Relaxed structures: Ima2 Sr2In2O5(100) on Fm-3m NaBr(100)

1 cell of Sr2In2O5(100) on 2 of NaBr(100), with [010] along [001]; the film is strained by +1.2% and −2.8% in the plane and +1.1% along its normal. The learned potential PET-MAD placed the film on the substrate, for up to three pairs of terminations. DFT then relaxed up to 6 Å on each side of the interface, with the rest of the substrate held and the rest of the film rigid, and the same atoms of each slab alone.

The strained slab of Ima2 Sr2In2O5(100) alone (12 In, 30 O and 12 Sr atoms), relaxed in r2SCAN+rVV10:
54
Lattice="4.165 4.165 0 -4.165 4.165 0 0 0 38.4" pbc="T T F"
O 0.277 4.264 6.766
In -1.156 3.165 7.252
O -2.139 2.591 8.793
O 2.761 3.257 9.073
Sr 0.818 4.719 9.343
Sr -3.678 4.593 9.562
O 0.522 2.599 10.929
O -1.43 4.761 10.883
In 2.643 2.694 11.105
In -1.515 2.717 11.304
O 0.57 6.916 11.436
O 2.643 4.82 11.497
Sr 0.547 4.685 12.892
Sr -3.468 4.845 12.937
O 2.16 2.591 13.407
O -1.381 3.227 13.408
O -0.327 0.599 15.203
In -1.575 2.31 15.204
O 0.617 5.718 15.205
In -1.097 6.961 15.205
O 2.157 2.595 17.002
O -1.379 3.226 17.001
Sr 0.545 4.682 17.496
Sr -3.454 4.83 17.493
O 2.694 4.827 18.95
O 0.564 6.865 18.953
In -1.512 2.737 19.214
In 2.652 2.737 19.213
O 0.564 2.7 19.473
O -1.472 4.827 19.478
Sr -3.619 4.681 20.933
Sr 0.711 4.83 20.934
O -2.005 2.591 21.425
O 2.783 3.227 21.426
O 0.617 1.553 23.223
In -1.097 2.796 23.223
O -0.327 4.764 23.221
In -1.575 6.475 23.222
O -2.008 2.595 25.02
O 2.786 3.226 25.019
Sr -3.62 4.682 25.514
Sr 0.71 4.83 25.511
O 0.564 2.716 26.872
O -1.518 4.824 26.942
In -1.487 2.749 27.16
In 2.673 2.742 27.299
O 2.75 4.864 27.482
O 0.611 6.871 27.487
Sr -3.397 4.889 28.872
Sr 0.692 4.638 29.142
O 2.133 2.618 29.328
O -1.323 3.255 29.492
In -1.747 2.478 31.26
O 1.115 5.276 31.55
